Relaxed crystal structures

BaNd2BeO5 (I4/mcm), relaxed in r2SCAN:
{"group": "I4/mcm", "cell": {"a": 6.736, "c": 10.666}, "sites": [["Ba", "4a", 0, 0, 0.25], ["Nd", "8h", 0.1734, 0.6734, 0], ["Be", "4b", 0, 0.5, 0.25], ["O", "4c", 0, 0, 0], ["O", "16l", 0.3684, 0.8684, 0.1434]]}

RaNd2BeO5 (I4/mcm), relaxed in r2SCAN:
{"group": "I4/mcm", "cell": {"a": 6.785, "c": 10.805}, "sites": [["Ra", "4a", 0, 0, 0.25], ["Nd", "8h", 0.1734, 0.6734, 0], ["Be", "4b", 0, 0.5, 0.25], ["O", "4c", 0, 0, 0], ["O", "16l", 0.3701, 0.8701, 0.1419]]}

Nd2PdPtO5 (P2/m), relaxed in r2SCAN:
{"group": "P2/m", "cell": {"a": 6.627, "b": 5.569, "c": 6.615, "beta": 89.63}, "sites": [["Nd", "2m", 0.1063, 0, 0.2609], ["Nd", "2n", 0.2598, 0.5, 0.893], ["Pd", "2m", 0.5965, 0, 0.3052], ["Pt", "2n", 0.3045, 0.5, 0.4022], ["O", "2i", 0, 0.2489, 0], ["O", "4o", 0.4027, 0.2584, 0.1955], ["O", "4o", 0.1964, 0.7578, 0.5958]]}

Nd2PdPtO5 (Pm), relaxed in r2SCAN:
{"group": "Pm", "cell": {"a": 6.622, "b": 5.567, "c": 6.622, "beta": 90.01}, "sites": [["Nd", "1a", 0.1066, 0, 0.2604], ["Nd", "1a", 0.8934, 0, 0.7396], ["Nd", "1b", 0.2618, 0.5, 0.8981], ["Nd", "1b", 0.7411, 0.5, 0.1117], ["Pd", "1a", 0.5981, 0, 0.3086], ["Pt", "1a", 0.4036, 0, 0.6989], ["Pt", "1b", 0.3045, 0.5, 0.4038], ["Pd", "1b", 0.6948, 0.5, 0.5984], ["O", "2c", -0.0006, 0.25, 0.0006], ["O", "2c", 0.4042, 0.2592, 0.1985], ["O", "2c", 0.5971, 0.2568, 0.8066], ["O", "2c", 0.1971, 0.7577, 0.5985], ["O", "2c", 0.8054, 0.7585, 0.4054]]}

Nd2NiPdO5 (P2/m), relaxed in r2SCAN:
{"group": "P2/m", "cell": {"a": 6.57, "b": 5.465, "c": 6.52, "beta": 88.78}, "sites": [["Nd", "2m", 0.1067, 0, 0.2632], ["Nd", "2n", 0.2656, 0.5, 0.8898], ["Pd", "2m", 0.5934, 0, 0.3122], ["Ni", "2n", 0.3147, 0.5, 0.4061], ["O", "2i", 0, 0.2499, 0], ["O", "4o", 0.3993, 0.2683, 0.2093], ["O", "4o", 0.2052, 0.7465, 0.5844]]}

Nd2NiPdO5 (P41), relaxed in r2SCAN:
{"group": "P4_1", "cell": {"a": 6.547, "c": 10.933}, "sites": [["Nd", "4a", 0.2642, 0.1097, 0], ["Nd", "4a", 0.7361, 0.8889, 0.0053], ["Pd", "4a", 0.3093, 0.5969, 0.0026], ["Ni", "4a", 0.6779, 0.4097, 0.0016], ["O", "4a", 0.001, -0.0031, 0.1277], ["O", "4a", 0.1903, 0.4053, 0.1316], ["O", "4a", 0.7755, 0.5867, 0.1301], ["O", "4a", 0.2096, 0.4036, 0.865], ["O", "4a", 0.795, 0.5861, 0.882]]}

Nd2PdPtO5 (P41), relaxed in r2SCAN:
{"group": "P4_1", "cell": {"a": 6.622, "c": 11.135}, "sites": [["Nd", "4a", 0.258, 0.108, -0.0003], ["Nd", "4a", 0.7372, 0.8945, 0], ["Pd", "4a", 0.3057, 0.5968, 0.0005], ["Pt", "4a", 0.6961, 0.4022, -0.0007], ["O", "4a", 0.0001, -0.0023, 0.1248], ["O", "4a", 0.1955, 0.4025, 0.1297], ["O", "4a", 0.8039, 0.5956, 0.1282], ["O", "4a", 0.1965, 0.4041, 0.8696], ["O", "4a", 0.8048, 0.5971, 0.8721]]}

Nd2PdPtO5 (P42/m), relaxed in r2SCAN:
{"group": "P4_2/m", "cell": {"a": 9.365, "c": 5.565}, "sites": [["Nd", "4j", 0.6838, 0.925, 0], ["Nd", "4j", 0.183, 0.4211, 0], ["Pd", "4j", 0.951, 0.1447, 0], ["Pt", "4j", 0.451, 0.6479, 0], ["O", "4i", 0, 0.5, 0.2488], ["O", "8k", 0.8003, 0.1029, 0.2589], ["O", "8k", 0.2991, 0.6045, 0.2572]]}

Nd2PdPtO5 (Pna21), relaxed in r2SCAN:
{"group": "Pna2_1", "cell": {"a": 11.502, "b": 3.751, "c": 12.574}, "sites": [["Nd", "4a", 0.2076, 0.142, 0], ["Nd", "4a", 0.0455, 0.1728, 0.3156], ["Pd", "4a", 0.9898, 0.6676, 0.0963], ["Pt", "4a", 0.2651, 0.6485, 0.2062], ["O", "4a", 0.1768, 0.6781, 0.3484], ["O", "4a", 0.3305, 0.6363, 0.0519], ["O", "4a", 0.1228, 0.4069, 0.1546], ["O", "4a", 0.4274, 0.8209, 0.2479], ["O", "4a", 0.4217, 0.1675, 0.4535]]}
